Relaxed surfaces of LaCo2B2 (I4/mmm)

Miller indices refer to the conventional cell with roughly a = 3.6 Å, c = 10.2 Å. A slab's termination, or an adsorbate's site, needn't be the most stable one. Unless it was free, the lattice is the bulk crystal's, which may come from another functional.

A (001) slab (12 B, 12 Co and 6 La atoms), relaxed in r2SCAN:
30
Lattice="5.0636 0 0 0 5.0636 0 0 0 31.0733" pbc="T T F"
La 0 0 8.168
B 2.532 0 9.569
B 0 2.532 9.576
Co 1.282 1.281 10.39
Co 3.782 1.281 10.39
Co 1.282 3.783 10.39
Co 3.782 3.783 10.39
B 0 0 11.213
B 2.532 2.532 11.266
La 2.532 0 12.972
La 0 2.532 12.965
B 0 0 14.691
B 2.532 2.532 14.71
Co 1.263 1.266 15.537
Co 3.801 1.266 15.537
Co 1.263 3.798 15.537
Co 3.801 3.798 15.537
B 2.532 0 16.363
B 0 2.532 16.382
La 0 0 18.108
La 2.532 2.532 18.101
B 2.532 0 19.807
B 0 2.532 19.861
Co 1.282 1.251 20.683
Co 3.782 1.251 20.683
Co 1.282 3.813 20.683
Co 3.782 3.813 20.683
B 0 0 21.498
B 2.532 2.532 21.504
La 0 2.532 22.905

A (001) slab (6 B, 6 Co and 3 La atoms), relaxed in r2SCAN with the first 5 atoms held:
15
Lattice="3.5805 0 0 0 3.5805 0 0 0 29.3308" pbc="T T F"
B 1.79 1.79 12.964
Co 1.79 0 13.794
Co 0 1.79 13.794
B 0 0 14.624
La 1.79 1.79 16.366
B 0 0 8.015
Co 1.79 0 8.666
Co 0 1.79 8.666
B 1.79 1.79 9.464
La 0 0 11.231
B 0 0 18.095
Co 1.79 0 18.93
Co 0 1.79 18.93
B 1.79 1.79 19.856
La 0 0 21.308

A (105) slab (24 B, 24 Co and 12 La atoms), relaxed in r2SCAN:
60
Lattice="7.1611 0 0 -1.7903 10.3243 0 0 0 26.3447" pbc="T T F"
La 0.002 0.296 8.074
B 1.802 2.542 8.614
B 5.362 2.531 8.612
Co 1.797 4.435 8.574
Co 5.372 4.423 8.586
B 3.58 4.797 9.141
B 0.008 4.879 9.073
Co 0.002 2.85 9.194
Co 3.582 2.803 9.212
La 1.785 7.357 9.557
La 5.361 7.182 9.695
Co 1.796 1.232 10.053
Co 5.366 1.231 10.053
B -0.03 9.558 10.14
B 3.61 9.558 10.142
B 3.58 1.646 10.777
B 0.001 1.651 10.781
Co 1.79 10.019 10.866
Co 5.371 10.013 10.928
La 1.791 4.121 11.412
La 5.372 4.064 11.439
Co -0.004 8.482 11.805
Co 3.584 8.481 11.807
B 0.002 6.521 11.976
B 3.579 6.515 11.99
B 1.79 8.907 12.496
B 5.37 8.905 12.556
Co 1.792 6.938 12.7
Co 5.37 6.934 12.718
La 1.792 1.021 13.169
La 5.369 1.002 13.176
Co 0.001 5.413 13.627
Co 3.579 5.408 13.645
B 0.001 3.442 13.789
B 3.581 3.439 13.849
B 1.792 5.831 14.354
B 5.369 5.826 14.368
Co 1.787 3.866 14.538
Co 5.375 3.865 14.54
La 3.58 8.226 14.933
La -0.001 8.283 14.906
Co 0 2.334 15.417
Co 3.581 2.328 15.479
B -0.001 0.372 15.564
B 3.581 0.376 15.568
B 1.761 2.789 16.202
B 5.4 2.789 16.205
Co 1.795 0.791 16.292
Co 5.365 0.79 16.292
La 0.01 5.165 16.65
La 3.586 4.99 16.788
Co 1.789 9.543 17.133
B 1.79 7.549 17.204
Co 5.368 9.497 17.151
B 5.363 7.468 17.272
B 0.009 9.815 17.733
B 3.569 9.805 17.731
Co -0.001 7.924 17.759
Co 3.574 7.912 17.771
La -0.002 1.726 18.271
